Relaxed surfaces of SiVCr3 (R3m)

Miller indices refer to the conventional cell with roughly a = 4.1 Å, c = 12.7 Å. A slab's termination, or an adsorbate's site, needn't be the most stable one. Unless it was free, the lattice is the bulk crystal's, which may come from another functional.

A (11-20) slab (30 Cr, 10 Si and 10 V atoms), relaxed in r2SCAN:
50
Lattice="7.1264 0 0 -2.3755 8.4363 0 0 0 22.7888" pbc="T T F"
Cr 1.209 0.881 7.237
Cr 3.585 5.099 7.237
Si 3.582 0.024 7.314
V 5.916 1.605 7.277
Cr 3.56 2.617 7.33
Cr 1.166 3.304 7.263
Si -1.169 4.242 7.314
V 1.165 5.823 7.277
Cr -1.191 6.835 7.33
Cr 3.542 7.523 7.263
Si 0.003 0.02 9.317
V 2.374 1.606 9.343
Cr -0.015 2.581 9.313
Si 2.378 4.238 9.317
V 4.749 5.824 9.343
Cr 2.36 6.799 9.313
Cr 4.77 0.859 9.351
Cr 4.75 3.341 9.367
Cr 0.02 5.077 9.351
Cr -0.001 7.559 9.367
Si 3.569 0.035 11.394
Cr 1.184 0.856 11.394
V 5.945 1.612 11.394
Cr 3.557 2.592 11.394
Cr 1.19 3.349 11.394
Si -1.182 4.253 11.394
Cr 3.559 5.074 11.394
V 1.194 5.83 11.394
Cr -1.194 6.81 11.394
Cr 3.565 7.567 11.394
Cr 4.77 0.859 13.438
V 2.374 1.606 13.446
Cr 4.75 3.341 13.422
Cr 0.02 5.077 13.438
V 4.749 5.824 13.446
Cr -0.001 7.559 13.422
Si 0.003 0.02 13.472
Cr -0.015 2.581 13.476
Si 2.378 4.238 13.472
Cr 2.36 6.799 13.476
Si 3.582 0.024 15.474
V 5.916 1.605 15.512
Cr 3.56 2.617 15.458
Cr 1.166 3.304 15.526
Si -1.169 4.242 15.474
V 1.165 5.823 15.512
Cr -1.191 6.835 15.458
Cr 3.542 7.523 15.526
Cr 1.209 0.881 15.552
Cr 3.585 5.099 15.552

A (01-15) slab (30 Cr, 10 Si and 10 V atoms), relaxed in r2SCAN with the first 10 atoms held:
50
Lattice="4.1144 0 0 0 14.5685 0 0 0 22.9235" pbc="T T F"
Cr 2.057 2.908 11.449
V 0 7.248 11.407
Cr 0 10.192 11.449
V 2.057 14.533 11.407
Cr 0 1.499 11.517
Si 0 4.392 11.487
Cr 2.057 5.842 11.477
Cr 2.057 8.783 11.517
Si 2.057 11.676 11.487
Cr 0 13.126 11.477
V 2.057 5.754 7.227
V 0 13.038 7.227
Cr 0 1.46 7.273
Cr 2.057 8.745 7.273
Cr 2.057 0.026 7.444
Si 2.057 2.948 7.391
Cr 0 4.359 7.359
Cr 0 7.31 7.444
Si 0 10.232 7.391
Cr 2.057 11.644 7.359
V 0 2.866 9.339
V 2.057 10.15 9.339
Si 0 0.002 9.389
Cr 2.057 1.465 9.435
Cr 0 5.809 9.375
Si 2.057 7.286 9.389
Cr 0 8.749 9.435
Cr 2.057 13.093 9.375
Cr 2.057 4.426 9.46
Cr 0 11.71 9.46
Cr 0 0.028 13.498
V 2.057 4.351 13.458
Cr 2.057 7.312 13.498
V 0 11.635 13.458
Si 2.057 1.486 13.563
Cr 0 2.94 13.562
Cr 0 5.89 13.585
Si 0 8.77 13.563
Cr 2.057 10.225 13.562
Cr 2.057 13.174 13.585
V 0 1.421 15.522
V 2.057 8.705 15.522
Cr 2.057 3.003 15.646
Cr 0 4.428 15.616
Si 2.057 5.876 15.572
Cr 0 7.273 15.62
Cr 0 10.287 15.646
Cr 2.057 11.712 15.616
Si 0 13.16 15.572
Cr 2.057 14.557 15.62

A (10-11) slab (18 Cr, 6 Si and 6 V atoms), relaxed in r2SCAN with the first 10 atoms held:
30
Lattice="4.1144 0 0 0 8.7643 0 0 0 24.1537" pbc="T T F"
Si 2.057 0.987 10.71
Si 0 5.369 10.71
V 0 2.838 11.423
V 2.057 7.22 11.423
Cr 0 0.451 12.094
Cr 2.057 4.834 12.094
Cr 2.057 2.431 12.771
Cr 0 6.813 12.771
Cr 2.057 0.041 13.444
Cr 0 4.424 13.444
Si 0 0.019 7.475
Si 2.057 4.402 7.475
V 2.057 1.867 7.962
V 0 6.249 7.962
Cr 0 3.868 8.651
Cr 2.057 8.25 8.651
Cr 0 1.502 9.353
Cr 2.057 5.884 9.353
Cr 2.057 3.452 10.01
Cr 0 7.834 10.01
Si 0 1.946 14.134
Si 2.057 6.328 14.134
V 2.057 3.758 14.844
V 0 8.14 14.844
Cr 2.057 1.368 15.577
Cr 0 5.75 15.577
Cr 0 3.354 16.29
Cr 2.057 7.736 16.29
Cr 0 0.833 16.975
Cr 2.057 5.216 16.975

A (10-14) slab (30 Cr, 10 Si and 10 V atoms), relaxed in r2SCAN with the first 18 atoms held:
50
Lattice="4.1144 0 0 0 12.7065 0 0 0 25.8895" pbc="T T F"
Cr 0 6.024 11.003
Cr 0 12.377 11.003
Cr 2.057 3.983 11.512
Cr 2.057 10.336 11.512
Cr 0 1.952 12.011
Cr 0 8.305 12.011
V 2.057 6.262 12.523
V 2.057 12.615 12.523
Si 0 4.319 12.923
Si 0 10.673 12.923
Cr 2.057 2.335 13.369
Cr 2.057 8.688 13.369
Cr 0 0.294 13.878
Cr 0 6.648 13.878
Cr 2.057 4.616 14.377
Cr 2.057 10.969 14.377
V 0 2.573 14.889
V 0 8.927 14.889
Cr 0 2.96 7.193
Cr 0 9.314 7.193
V 2.057 0.797 7.744
V 2.057 7.15 7.744
Si 0 5.318 8.293
Si 0 11.671 8.293
Cr 2.057 3.405 8.573
Cr 2.057 9.758 8.573
Cr 0 1.303 9.083
Cr 0 7.657 9.083
Cr 2.057 5.674 9.674
Cr 2.057 12.028 9.674
V 0 3.591 10.158
V 0 9.945 10.158
Si 2.057 1.675 10.545
Si 2.057 8.029 10.545
Si 2.057 0.61 15.302
Si 2.057 6.963 15.302
Cr 0 5.014 15.763
Cr 0 11.368 15.763
Cr 2.057 2.955 16.224
Cr 2.057 9.309 16.224
Cr 0 0.933 16.787
Cr 0 7.286 16.787
V 2.057 5.168 17.328
V 2.057 11.522 17.328
Si 0 3.32 17.592
Si 0 9.673 17.592
Cr 2.057 1.435 18.178
Cr 2.057 7.788 18.178
Cr 0 5.658 18.705
Cr 0 12.011 18.705

A (01-18) slab (48 Cr, 16 Si and 16 V atoms), relaxed in r2SCAN with the first 30 atoms held:
80
Lattice="4.1144 0 0 0 20.7921 0 0 0 25.7938" pbc="T T F"
Cr 2.057 8.19 11.072
Cr 2.057 18.586 11.072
Cr 0 9.584 11.285
Cr 0 19.98 11.285
Si 2.057 0.635 11.617
Si 2.057 11.031 11.617
Cr 0 2.058 11.895
Cr 0 12.454 11.895
V 2.057 3.45 12.105
V 2.057 13.846 12.105
Cr 0 4.933 12.518
Cr 0 15.329 12.518
Cr 2.057 6.327 12.731
Cr 2.057 16.723 12.731
Si 0 7.774 13.063
Si 0 18.17 13.063
Cr 2.057 9.197 13.341
Cr 2.057 19.593 13.341
V 0 0.194 13.551
V 0 10.59 13.551
Cr 2.057 1.676 13.964
Cr 2.057 12.072 13.964
Cr 0 3.07 14.177
Cr 0 13.467 14.177
Si 2.057 4.517 14.509
Si 2.057 14.913 14.509
Cr 0 5.94 14.787
Cr 0 16.336 14.787
V 2.057 7.333 14.997
V 2.057 17.729 14.997
Si 0 0.121 7.432
Si 0 10.517 7.432
Cr 2.057 1.453 7.601
Cr 2.057 11.849 7.601
V 0 2.834 7.73
V 0 13.23 7.73
Cr 2.057 4.311 8.255
Cr 2.057 14.707 8.255
Cr 0 5.723 8.355
Cr 0 16.119 8.355
Si 2.057 7.166 8.778
Si 2.057 17.562 8.778
Cr 0 8.577 8.98
Cr 0 18.973 8.98
V 2.057 9.935 9.126
V 2.057 20.331 9.126
Cr 0 1.076 9.666
Cr 0 11.472 9.666
Cr 2.057 2.437 9.842
Cr 2.057 12.833 9.842
Si 0 3.888 10.151
Si 0 14.284 10.151
Cr 2.057 5.313 10.479
Cr 2.057 15.709 10.479
V 0 6.696 10.652
V 0 17.092 10.652
Cr 0 8.806 15.431
Cr 0 19.202 15.431
Cr 2.057 10.228 15.627
Cr 2.057 20.624 15.627
Si 0 1.262 15.956
Si 0 11.658 15.956
Cr 2.057 2.694 16.273
Cr 2.057 13.09 16.273
V 0 4.094 16.486
V 0 14.49 16.486
Cr 2.057 5.586 16.776
Cr 2.057 15.982 16.776
Cr 0 6.869 17.181
Cr 0 17.265 17.181
Si 2.057 8.365 17.354
Si 2.057 18.761 17.354
Cr 0 9.741 17.645
Cr 0 20.137 17.645
V 2.057 0.776 17.898
V 2.057 11.172 17.898
Cr 0 2.283 18.31
Cr 0 12.679 18.31
Cr 2.057 3.908 18.556
Cr 2.057 14.304 18.556

A (20-25) slab (24 Cr, 8 Si and 8 V atoms, net moment 0.6 μB), relaxed in r2SCAN with the first 20 atoms held:
40
Lattice="4.1144 0 0 -2.0572 10.3169 0 0 0 24.8356" pbc="T T F"
Cr 2.057 4.075 10.242
Cr 0 6.167 10.222
Cr 2.057 8.27 10.194
Si 0 10.304 10.215
V 0 1.97 10.271
Cr 2.057 2.034 11.678
Cr 0 4.137 11.651
Si 2.057 6.171 11.671
V 0 8.154 11.728
Cr 2.057 10.259 11.698
Cr 2.057 0.004 13.107
Si 0 2.038 13.128
Cr 2.057 8.218 13.135
V 2.057 4.021 13.185
Cr 0 6.126 13.155
Cr 2.057 1.993 14.612
Cr 0 4.085 14.592
Cr 2.057 6.188 14.564
Si 0 8.222 14.585
V 2.057 10.205 14.642
Cr 2.057 4.097 7.238
Cr 0 2.053 7.278
Cr 0 6.303 7.251
V 0 10.171 7.331
Si 2.057 8.207 7.438
Cr 2.057 2.068 8.715
Si 0 4.151 8.727
Cr 2.057 10.301 8.722
V 2.057 6.095 8.811
Cr 0 8.232 8.801
Cr 0 2.059 16.029
Si 2.057 4.06 16.082
V 0 6.061 16.105
Cr 2.057 8.173 16.106
Cr 0 10.297 16.052
Si 2.057 10.307 17.425
V 2.057 1.83 17.551
Cr 0 4.034 17.56
Cr 2.057 6.132 17.576
Cr 0 8.337 17.584
